Relaxed structures from a DFT study of these cases:
- an O vacancy with added N near the interface of orthorhombic Hf0.5Zr0.5O2(100) on amorphous SiO2
- an O vacancy near the interface of orthorhombic Hf0.5Zr0.5O2(100) on amorphous SiO2

They can include metastable forms and reference structures, such as a clean host or a free molecule. Learned potentials proposed many of the starting structures, and made any amorphous part.

A periodic cell (Hf25NO173Si37Zr25, charge +1), relaxed in r2SCAN:
261
Lattice="11.3069 0 0 0.0483 11.343 0 0 0 25.8547" pbc="T T T"
O 9.673 7.981 0.001
O 11.175 10.271 0.03
O 2.861 6.008 0.147
O 6.718 1.059 0.157
O 4.931 7.654 0.226
O 9.293 1.858 0.264
O 0.33 6.767 0.31
O 7.251 8.833 0.266
O 4.863 4.102 0.409
O 2.433 10.918 0.373
Zr 2.422 1.833 0.946
Zr 9.107 4.103 0.929
Hf 1.083 4.961 0.929
Hf 3.544 9.299 1.061
Zr 11.289 8.598 1.173
Zr 4.633 5.838 1.276
Zr 6.828 10.69 1.273
Hf 10.46 0.602 1.428
Hf 5.907 2.764 1.355
Hf 8.225 7.385 1.396
O 8.795 10.722 1.743
O 4.251 1.576 1.783
O 10.914 3.667 1.816
O 6.585 6.181 1.854
O 1.853 8.431 1.884
O 7.688 3.307 2.423
O 2.028 3.4 2.445
O 5.327 10.074 2.419
O 0.936 1.076 2.461
O 8.894 5.595 2.577
O 9.915 7.913 2.553
O 6.486 1.012 2.744
O 3.216 5.572 2.663
O 4.159 7.908 2.66
O 11.04 10.222 2.681
O 0.703 6.104 2.936
O 5.291 3.998 3.019
O 7.488 8.644 2.982
O 3.012 10.706 3.03
O 9.784 1.605 3.107
Zr 4.601 0.495 3.619
Zr 0.266 2.839 3.606
Zr 7.056 5.101 3.639
Zr 2.42 7.312 3.61
Zr 9.269 9.683 3.711
Hf 7.949 1.803 4.012
Hf 3.43 4.063 4.015
Hf 10.304 6.287 4.002
Hf 5.647 8.577 3.961
Hf 1.256 10.87 3.976
O 3.49 1.968 4.463
O 10.327 4.223 4.509
O 5.815 6.513 4.476
O 1.244 8.775 4.503
O 8.087 11.086 4.525
O 0.51 1.268 5.034
O 5.064 10.326 5.046
O 7.298 3.543 5.064
O 2.755 5.8 5.132
O 9.573 8.077 5.056
O 1.677 3.542 5.234
O 8.464 5.818 5.214
O 6.176 1.287 5.334
O 3.941 8.072 5.271
O 10.714 10.366 5.265
O 4.679 4.233 5.733
O 0.179 6.497 5.727
O 6.956 8.796 5.688
O 2.47 11.057 5.731
O 9.165 1.996 5.763
Zr 2.312 1.784 6.283
Zr 9.115 4.065 6.28
Zr 4.574 6.333 6.278
Zr 0.081 8.612 6.26
Zr 6.858 10.88 6.283
Hf 10.373 0.612 6.598
Hf 8.124 7.414 6.578
Hf 3.657 9.663 6.621
Hf 5.861 2.862 6.661
Hf 1.368 5.115 6.655
O 6.43 6.213 7.12
O 1.933 8.537 7.146
O 4.143 1.714 7.201
O 10.96 3.941 7.162
O 8.686 10.808 7.169
O 0.83 1.104 7.605
O 9.89 7.938 7.645
O 7.629 3.421 7.729
O 3.151 5.638 7.716
O 5.415 10.223 7.686
O 8.79 5.667 7.825
O 11.044 10.191 7.818
O 2.01 3.367 7.939
O 4.29 7.966 7.881
O 6.541 1.142 7.975
O 9.777 1.712 8.43
O 0.758 6.232 8.367
O 7.522 8.532 8.352
O 3.073 10.791 8.413
O 5.244 3.933 8.46
Zr 0.185 2.855 8.94
Zr 6.959 5.206 8.893
Zr 2.515 7.412 8.888
Zr 9.222 9.728 8.885
Zr 4.763 0.628 8.969
Hf 1.21 10.78 9.135
Hf 10.197 6.418 9.151
Hf 7.947 1.905 9.339
Hf 5.705 8.72 9.299
Hf 3.417 4.028 9.351
O 5.691 6.606 9.705
O 1.184 8.72 9.652
O 10.311 4.341 9.801
O 3.546 1.953 10.022
O 8.26 11.246 9.961
O 0.663 1.172 10.122
O 2.727 5.801 10.293
O 9.644 8.157 10.261
O 5.152 10.464 10.306
O 7.303 3.696 10.414
O 8.408 5.978 10.38
O 10.716 10.376 10.359
O 6.21 1.444 10.628
O 1.585 3.53 10.599
O 3.912 8.214 10.573
O 11.221 6.501 11.043
O 7.018 8.924 10.972
O 9.174 2.184 11.136
O 4.628 4.324 11.129
O 2.2 10.722 11.197
Zr 4.537 6.422 11.416
Zr 2.196 1.495 11.514
Zr 9.052 4.271 11.477
Zr 0.154 8.635 11.459
Hf 10.045 0.409 11.674
Zr 6.783 10.944 11.696
Hf 1.152 5.239 11.779
Hf 8.266 7.544 11.85
Hf 5.977 3.019 12.074
O 6.435 6.339 12.17
N 1.912 7.979 12.393
Hf 3.432 9.55 12.378
O 10.885 3.948 12.46
O 0.317 1.471 12.643
O 8.521 11.077 12.589
O 2.577 6.66 12.657
O 9.911 8.178 12.906
O 11.021 10.309 12.936
O 3.488 0.875 12.952
O 8.829 5.781 12.989
O 6.129 1.237 13.128
O 1.967 3.296 13.182
O 7.519 3.768 13.229
O 4.671 7.676 13.243
O 5.224 10.357 13.185
Si 0.341 2.889 13.397
O 4.606 3.299 13.528
Si 6.166 7.178 13.609
O 7.338 8.239 13.559
Si 4.83 0.512 13.809
O 0.769 5.656 13.831
Si 10.312 9.31 14.024
Si 7.889 5.108 14.161
O 2.689 9.851 14.214
Si 3.24 3.571 14.271
Si 2.14 6.286 14.323
O 6.551 5.953 14.634
O 3.198 5.126 14.684
O 11.139 2.774 14.867
O 0.257 8.784 14.886
O 9.161 9.64 15.109
O 2.381 7.474 15.345
Si 1.814 9.007 15.266
O 4.706 0.778 15.413
O 2.871 2.588 15.494
O 8.779 4.963 15.496
O 0.339 0.352 15.967
Si 11.096 1.849 16.191
Si 4.087 1.959 16.377
O 9.497 7.383 16.432
O 9.53 1.718 16.546
O 5.093 3.232 16.558
Si 9.169 8.973 16.608
Si 9.435 5.797 16.743
O 1.738 9.652 16.762
O 10.85 5.083 17.095
Si 0.468 10.579 17.172
O 0.595 2.695 17.305
O 7.515 3.103 17.393
O 7.74 9.158 17.397
O 10.385 9.741 17.382
Si 6.055 3.613 17.806
O 3.617 1.509 17.865
Si 8.754 2.215 17.87
Si 11.137 3.856 18.138
O 8.636 5.59 18.115
O 6.101 5.186 18.21
O 0.645 0.113 18.514
O 8.229 0.914 18.647
O 9.792 3.134 18.722
Si 7.057 8.93 18.881
Si 7.36 5.84 19.041
O 5.556 2.743 19.071
O 5.442 9.042 19.162
O 0.746 4.342 19.346
O 7.347 7.413 19.314
Si 4.215 1.885 19.352
O 1.314 6.92 19.685
O 7.745 9.993 19.88
Si 8.452 0.064 19.997
O 0.631 9.411 19.978
Si 0.287 10.971 20.006
O 4.623 0.532 20.107
O 10.041 11.152 20.284
O 3.289 2.705 20.415
Si 1.2 5.463 20.385
O 7.506 5.093 20.46
O 3.103 8.74 20.466
Si 1.562 8.261 20.564
Si 4.711 8.802 20.613
O 2.66 5.149 20.973
O 1.011 0.461 21.131
O 7.915 0.953 21.206
O 5.107 4.387 21.216
O 5.224 7.454 21.354
Si 3.593 3.943 21.455
O 0.184 5.548 21.647
Si 4.676 0.173 21.694
Si 6.605 4.646 21.724
O 5.123 9.962 21.674
O 1.01 7.991 22.072
O 7.235 3.291 22.309
O 3.262 0.377 22.392
Si 7.21 1.691 22.418
O 5.705 1.116 22.509
Si 1.698 0.655 22.564
Si 0.432 6.655 22.812
O 6.51 5.791 22.869
Si 5.472 7.037 22.901
O 1.421 2.14 23.149
O 3.405 3.69 23.052
O 4.087 6.7 23.651
O 10.382 6.774 23.675
O 1.206 10.929 23.67
O 8.056 1.369 23.769
O 1.604 6.25 23.835
O 6.169 8.243 23.753
Si 2.53 2.853 24.132
Si 2.817 6.957 24.656
O 3.323 1.732 24.97
O 2.644 8.483 25.17
Si 7.913 1.887 25.267
Si 10.18 6.436 25.261
Si 5.872 8.682 25.259
Si 1.127 11.102 25.256
O 1.876 3.581 25.485
O 10.679 4.785 25.509
O 7.429 3.392 25.632
O 5.2 10.107 25.648
O 0.587 1.228 25.786
O 8.634 5.888 25.814

A periodic cell (Hf25NO173Si37Zr25, charge +2, net moment 1 μB), relaxed in r2SCAN:
261
Lattice="11.3069 0 0 0.0483 11.343 0 0 0 25.8547" pbc="T T T"
O 9.665 7.988 0.005
O 11.173 10.279 0.03
O 6.711 1.063 0.165
O 2.854 6.011 0.167
O 4.924 7.655 0.228
O 9.286 1.864 0.277
O 0.315 6.765 0.327
O 7.243 8.832 0.27
O 4.851 4.099 0.424
O 2.431 10.92 0.381
Zr 2.424 1.837 0.941
Zr 9.102 4.106 0.929
Hf 1.073 4.955 0.914
Hf 3.535 9.29 1.05
Zr 11.282 8.605 1.171
Zr 4.63 5.84 1.279
Zr 6.821 10.692 1.271
Hf 10.459 0.604 1.426
Hf 5.906 2.764 1.361
Hf 8.221 7.389 1.398
O 8.79 10.721 1.75
O 4.246 1.577 1.794
O 10.908 3.673 1.822
O 6.58 6.183 1.863
O 1.844 8.438 1.897
O 7.687 3.313 2.433
O 2.027 3.407 2.449
O 5.329 10.083 2.435
O 0.932 1.082 2.468
O 8.891 5.599 2.586
O 9.911 7.918 2.558
O 6.487 1.018 2.749
O 3.229 5.582 2.685
O 4.155 7.919 2.665
O 11.037 10.225 2.686
O 5.29 3.993 3.037
O 0.705 6.107 2.953
O 7.482 8.641 2.996
O 3.01 10.712 3.049
O 9.782 1.605 3.116
Zr 4.599 0.501 3.617
Zr 0.264 2.842 3.602
Zr 7.05 5.102 3.639
Zr 2.413 7.317 3.607
Zr 9.26 9.689 3.707
Hf 7.947 1.807 4.01
Hf 3.425 4.065 4.017
Hf 10.301 6.291 4
Hf 5.638 8.582 3.964
Hf 1.252 10.874 3.977
O 3.484 1.968 4.481
O 10.323 4.226 4.521
O 5.809 6.518 4.49
O 1.241 8.779 4.523
O 8.075 11.088 4.535
O 0.508 1.271 5.044
O 7.295 3.545 5.073
O 2.748 5.804 5.146
O 9.567 8.081 5.063
O 5.056 10.331 5.067
O 1.67 3.546 5.243
O 8.456 5.821 5.224
O 6.162 1.293 5.336
O 3.931 8.077 5.283
O 10.701 10.371 5.27
O 4.67 4.237 5.747
O 0.168 6.501 5.741
O 6.945 8.801 5.705
O 2.458 11.057 5.75
O 9.162 1.999 5.772
Zr 2.311 1.786 6.282
Zr 9.112 4.069 6.274
Zr 4.569 6.335 6.274
Zr 0.07 8.615 6.256
Zr 6.843 10.887 6.276
Hf 10.375 0.617 6.591
Hf 8.116 7.413 6.574
Hf 3.652 9.666 6.628
Hf 5.857 2.866 6.659
Hf 1.363 5.118 6.652
O 6.425 6.215 7.134
O 4.137 1.721 7.227
O 10.952 3.95 7.182
O 1.92 8.549 7.179
O 8.676 10.822 7.169
O 0.826 1.109 7.618
O 7.621 3.426 7.734
O 3.145 5.643 7.732
O 9.873 7.943 7.655
O 5.412 10.229 7.727
O 8.792 5.664 7.842
O 11.037 10.186 7.824
O 2.007 3.372 7.946
O 4.284 7.969 7.895
O 6.53 1.146 7.97
O 9.771 1.722 8.441
O 0.753 6.247 8.375
O 7.501 8.534 8.367
O 3.071 10.801 8.418
O 5.244 3.944 8.473
Zr 0.183 2.864 8.934
Zr 6.955 5.214 8.891
Zr 2.504 7.408 8.879
Zr 9.186 9.739 8.854
Zr 4.757 0.63 8.974
Hf 1.21 10.801 9.124
Hf 10.194 6.427 9.159
Hf 7.935 1.907 9.319
Hf 3.419 4.031 9.348
Hf 5.686 8.729 9.317
O 5.685 6.621 9.726
O 1.2 8.729 9.718
O 10.373 4.377 9.865
O 3.546 1.959 10.03
O 8.216 11.238 9.95
O 0.639 1.182 10.135
O 2.72 5.788 10.32
O 9.608 8.169 10.266
O 10.677 10.401 10.339
O 7.306 3.697 10.407
O 8.415 5.975 10.391
O 5.074 10.465 10.396
O 6.202 1.445 10.614
O 1.586 3.51 10.595
O 3.887 8.221 10.586
O 6.986 8.923 10.998
O 9.156 2.183 11.134
O 11.279 6.572 11.052
O 2.181 10.764 11.141
O 4.627 4.326 11.153
Zr 4.538 6.419 11.426
Zr 11.337 8.719 11.408
Zr 2.189 1.5 11.503
Zr 9.035 4.269 11.492
Hf 10.05 0.444 11.675
Hf 1.102 5.193 11.743
Zr 6.814 10.953 11.698
Hf 8.228 7.53 11.866
Hf 5.991 3.006 12.048
O 6.439 6.304 12.181
N 2.007 8.102 12.324
Hf 3.556 9.696 12.273
O 10.869 3.922 12.485
O 2.469 6.805 12.599
O 8.552 11.066 12.592
O 0.307 1.449 12.666
O 3.528 0.701 12.876
O 9.891 8.173 12.899
O 11.029 10.285 12.915
O 8.834 5.767 12.999
O 6.175 1.225 13.11
O 1.96 3.239 13.171
O 7.525 3.752 13.226
O 4.665 7.618 13.249
O 5.313 10.338 13.242
Si 0.329 2.865 13.426
O 4.575 3.128 13.482
Si 6.158 7.129 13.633
O 7.331 8.192 13.591
Si 4.877 0.514 13.806
O 0.826 5.587 13.822
Si 10.329 9.286 14.023
O 2.697 9.757 14.108
Si 3.249 3.544 14.22
Si 7.9 5.082 14.176
Si 2.177 6.262 14.296
O 3.318 5.142 14.457
O 6.546 5.9 14.647
O 0.308 8.698 14.796
O 11.138 2.756 14.897
O 9.213 9.63 15.128
Si 1.852 8.965 15.219
O 2.416 7.426 15.333
O 4.685 0.825 15.39
O 2.862 2.662 15.506
O 8.802 4.954 15.499
O 0.358 0.338 15.973
Si 11.087 1.822 16.22
Si 4.087 2.009 16.371
O 9.541 7.368 16.424
O 5.092 3.282 16.536
O 9.522 1.671 16.57
Si 9.219 8.955 16.632
O 1.791 9.633 16.69
Si 9.457 5.785 16.754
O 10.862 5.053 17.103
Si 0.537 10.554 17.163
O 0.58 2.657 17.343
O 7.514 3.138 17.34
O 7.799 9.15 17.424
O 10.464 9.705 17.375
O 3.625 1.541 17.849
Si 6.063 3.653 17.786
Si 8.716 2.22 17.861
O 8.653 5.605 18.122
Si 11.123 3.833 18.162
O 6.118 5.221 18.202
O 0.791 0.039 18.512
O 8.11 0.961 18.646
O 9.76 3.125 18.721
Si 7.083 8.935 18.902
O 5.563 2.777 19.045
Si 7.377 5.854 19.053
O 5.461 9.031 19.152
Si 4.23 1.908 19.338
O 0.724 4.321 19.371
O 7.381 7.424 19.351
O 1.284 6.91 19.691
O 7.749 10.017 19.895
Si 8.441 0.1 19.97
O 0.572 9.389 20.049
Si 0.306 10.963 19.988
O 4.649 0.552 20.082
O 10.055 11.23 20.104
O 3.296 2.714 20.402
Si 1.185 5.453 20.397
O 3.088 8.741 20.411
O 7.51 5.086 20.461
Si 1.554 8.248 20.572
Si 4.696 8.798 20.59
O 2.652 5.15 20.973
O 0.978 0.457 21.143
O 7.986 0.96 21.232
O 5.106 4.392 21.211
O 5.193 7.453 21.35
Si 3.594 3.948 21.449
O 5.095 9.962 21.649
Si 4.679 0.179 21.667
Si 6.604 4.647 21.725
O 0.178 5.535 21.666
O 1.066 7.958 22.098
O 7.23 3.292 22.315
O 3.263 0.405 22.358
Si 7.226 1.691 22.417
O 5.727 1.099 22.484
Si 1.697 0.658 22.558
Si 0.441 6.638 22.828
O 6.502 5.799 22.863
Si 5.456 7.04 22.895
O 3.407 3.687 23.046
O 1.417 2.14 23.151
O 4.077 6.696 23.659
O 10.387 6.784 23.683
O 6.151 8.248 23.749
O 1.229 10.929 23.673
O 8.054 1.374 23.78
O 1.593 6.216 23.869
Si 2.53 2.854 24.124
Si 2.81 6.947 24.663
O 3.321 1.734 24.97
O 2.629 8.474 25.179
Si 7.907 1.891 25.274
Si 10.172 6.441 25.263
Si 5.866 8.683 25.256
Si 1.13 11.106 25.256
O 1.875 3.582 25.48
O 10.669 4.784 25.507
O 7.421 3.396 25.645
O 5.193 10.106 25.656
O 0.587 1.231 25.791
O 8.628 5.893 25.821

A periodic cell (Hf25NO173Si37Zr25, charge +2, net moment 1 μB), relaxed in r2SCAN:
261
Lattice="11.3069 0 0 0.0483 11.343 0 0 0 25.8547" pbc="T T T"
O 11.168 10.28 0.02
O 6.722 1.063 0.157
O 2.857 6.005 0.151
O 4.923 7.659 0.233
O 9.293 1.878 0.289
O 0.316 6.766 0.31
O 7.244 8.833 0.259
O 4.856 4.092 0.405
O 2.429 10.911 0.371
Zr 2.425 1.832 0.933
Zr 9.106 4.111 0.925
Hf 1.078 4.958 0.899
Hf 3.534 9.281 1.036
Zr 11.281 8.606 1.156
Zr 4.632 5.829 1.262
Zr 6.817 10.688 1.262
Hf 10.463 0.606 1.421
Hf 5.909 2.762 1.351
Hf 8.22 7.393 1.386
O 8.789 10.726 1.741
O 4.248 1.582 1.787
O 10.911 3.684 1.819
O 6.579 6.188 1.853
O 1.845 8.429 1.871
O 7.686 3.316 2.429
O 2.029 3.403 2.445
O 5.326 10.083 2.425
O 0.928 1.088 2.462
O 9.908 7.924 2.542
O 8.887 5.603 2.579
O 6.485 1.022 2.746
O 3.221 5.581 2.652
O 4.144 7.93 2.688
O 11.041 10.228 2.674
O 0.701 6.114 2.932
O 5.289 4.005 3.016
O 7.479 8.651 2.984
O 3.006 10.726 3.041
O 9.784 1.611 3.115
Zr 4.597 0.499 3.612
Zr 0.259 2.849 3.597
Zr 7.05 5.107 3.628
Zr 2.398 7.313 3.593
Zr 9.258 9.702 3.688
Hf 7.946 1.819 4.004
Hf 3.425 4.066 3.991
Hf 10.301 6.295 3.984
Hf 5.641 8.586 3.97
Hf 1.252 10.887 3.97
O 3.499 1.973 4.485
O 10.326 4.238 4.518
O 5.824 6.519 4.489
O 1.248 8.797 4.491
O 8.082 11.103 4.524
O 0.51 1.284 5.045
O 9.573 8.09 5.041
O 7.29 3.559 5.072
O 2.752 5.8 5.102
O 5.055 10.336 5.061
O 1.678 3.542 5.234
O 8.457 5.831 5.224
O 6.172 1.304 5.347
O 3.974 8.069 5.342
O 10.696 10.392 5.256
O 4.683 4.246 5.728
O 0.18 6.522 5.705
O 6.972 8.824 5.693
O 9.151 2.02 5.772
O 2.46 11.07 5.751
Zr 0.07 8.641 6.23
Zr 2.325 1.792 6.286
Zr 9.101 4.081 6.282
Zr 4.574 6.306 6.268
Zr 6.863 10.901 6.267
Hf 10.382 0.648 6.585
Hf 1.352 5.12 6.608
Hf 8.149 7.429 6.553
Hf 3.649 9.675 6.644
Hf 5.863 2.874 6.67
O 1.911 8.54 7.109
O 10.941 3.965 7.166
O 6.402 6.322 7.181
O 8.687 10.859 7.176
O 4.143 1.757 7.256
O 0.825 1.153 7.624
O 9.899 7.966 7.64
O 3.116 5.678 7.671
O 5.434 10.252 7.704
O 7.604 3.472 7.752
O 8.759 5.704 7.848
O 11.055 10.245 7.804
O 1.996 3.405 7.949
O 6.525 1.18 8.006
O 4.197 8.079 8.057
O 0.717 6.233 8.328
O 7.567 8.594 8.326
O 9.766 1.761 8.446
O 5.235 4.037 8.436
O 3.069 10.848 8.401
Zr 2.39 7.4 8.836
Zr 0.172 2.908 8.948
Zr 6.918 5.258 8.918
Zr 9.261 9.783 8.854
Zr 4.754 0.623 9.004
Hf 1.218 10.882 9.13
Hf 10.186 6.432 9.169
Hf 5.824 8.751 9.236
Hf 7.937 1.942 9.35
Hf 3.412 4.049 9.335
O 1.133 8.807 9.594
O 10.311 4.382 9.843
O 5.609 6.754 9.765
O 3.557 1.984 10.034
O 8.269 11.276 9.966
O 0.632 1.248 10.152
O 9.648 8.185 10.248
O 2.757 5.812 10.254
O 7.3 3.713 10.428
O 8.395 6.006 10.4
O 5.059 10.367 10.381
O 10.714 10.417 10.354
O 6.188 1.425 10.649
O 1.616 3.549 10.643
O 3.299 8.199 10.904
O 7.067 8.971 10.947
O 0.049 6.582 11.006
O 4.692 4.325 11.081
O 2.237 10.882 11.139
O 9.158 2.211 11.178
Zr 0.106 8.704 11.383
Zr 2.198 1.575 11.534
Zr 9.047 4.293 11.516
Zr 4.5 6.34 11.513
Hf 10.061 0.454 11.686
Zr 6.85 10.963 11.701
Hf 1.235 5.263 11.842
N 2.267 8.249 11.831
Hf 8.267 7.566 11.856
Hf 5.958 3.049 12.108
O 6.421 6.373 12.187
Hf 3.575 9.862 12.423
O 10.892 3.993 12.523
O 8.56 11.092 12.616
O 0.297 1.474 12.661
O 3.61 0.751 12.932
O 3.004 5.852 12.852
O 9.937 8.181 12.862
O 11.068 10.288 12.905
O 8.815 5.819 13.005
O 6.221 1.317 13.167
O 7.465 3.841 13.243
O 4.683 7.808 13.163
O 1.917 3.244 13.276
O 5.412 10.396 13.278
Si 0.289 2.877 13.446
O 4.51 3.325 13.542
O 7.358 8.299 13.538
Si 6.151 7.276 13.597
O 0.808 5.904 13.76
Si 4.978 0.55 13.868
Si 10.391 9.267 14.009
Si 7.844 5.177 14.176
O 2.699 9.841 14.17
Si 3.173 3.465 14.405
Si 2.28 6.108 14.358
O 6.519 6.055 14.64
O 0.378 8.643 14.733
O 11.052 2.704 14.899
O 9.277 9.604 15.12
O 2.893 4.852 15.171
O 2.593 7.427 15.206
Si 1.906 8.9 15.207
O 4.863 0.734 15.469
O 2.878 2.295 15.478
O 8.728 4.984 15.499
O 0.369 0.284 15.97
Si 11.065 1.757 16.22
Si 4.124 1.859 16.422
O 9.551 7.353 16.429
O 9.508 1.568 16.596
O 5.023 3.217 16.561
Si 9.24 8.94 16.629
Si 9.442 5.771 16.745
O 1.793 9.536 16.693
O 10.837 5.007 17.054
Si 0.568 10.498 17.156
O 0.556 2.615 17.329
O 7.485 3.084 17.291
O 7.812 9.143 17.411
O 10.482 9.673 17.387
Si 8.684 2.177 17.848
Si 6.044 3.615 17.767
O 3.687 1.404 17.907
Si 11.095 3.802 18.13
O 8.659 5.582 18.126
O 6.12 5.186 18.165
O 0.899 11.326 18.5
O 8.055 0.954 18.675
O 9.728 3.101 18.688
Si 7.097 8.92 18.893
Si 7.365 5.824 19.031
O 5.577 2.763 19.056
O 5.479 9.05 19.169
O 0.682 4.312 19.343
O 7.355 7.396 19.316
Si 4.278 1.857 19.375
O 1.282 6.895 19.681
O 7.806 9.97 19.892
Si 8.453 0.077 19.969
Si 0.326 10.949 19.971
O 10.081 11.272 20.046
O 0.554 9.37 20.072
O 4.747 0.539 20.151
O 3.309 2.662 20.409
O 7.492 5.063 20.442
Si 1.165 5.432 20.371
O 3.091 8.726 20.395
Si 1.557 8.231 20.564
Si 4.7 8.783 20.593
O 2.628 5.101 20.941
O 1.001 0.439 21.129
O 5.088 4.383 21.197
O 7.998 0.889 21.264
O 5.196 7.428 21.339
Si 3.582 3.918 21.435
Si 4.709 0.145 21.727
Si 6.59 4.616 21.705
O 0.169 5.521 21.651
O 5.081 9.918 21.692
O 1.088 7.933 22.095
O 7.209 3.249 22.279
O 3.277 0.4 22.373
Si 7.245 1.652 22.432
Si 1.707 0.646 22.549
O 5.763 1.028 22.575
Si 0.444 6.619 22.814
O 6.499 5.764 22.851
Si 5.461 7.012 22.884
O 3.404 3.676 23.037
O 1.417 2.127 23.142
O 4.08 6.678 23.649
O 10.39 6.777 23.669
O 6.16 8.213 23.748
O 1.228 10.92 23.664
O 8.106 1.389 23.787
O 1.592 6.191 23.86
Si 2.527 2.845 24.116
Si 2.808 6.936 24.645
O 3.32 1.727 24.966
Si 10.173 6.441 25.25
O 2.635 8.465 25.158
Si 5.866 8.675 25.245
Si 1.129 11.102 25.246
Si 7.921 1.896 25.277
O 1.874 3.575 25.473
O 10.669 4.784 25.498
O 7.425 3.398 25.642
O 5.195 10.102 25.638
O 0.588 1.228 25.784
O 8.629 5.894 25.812
O 9.666 7.988 25.844
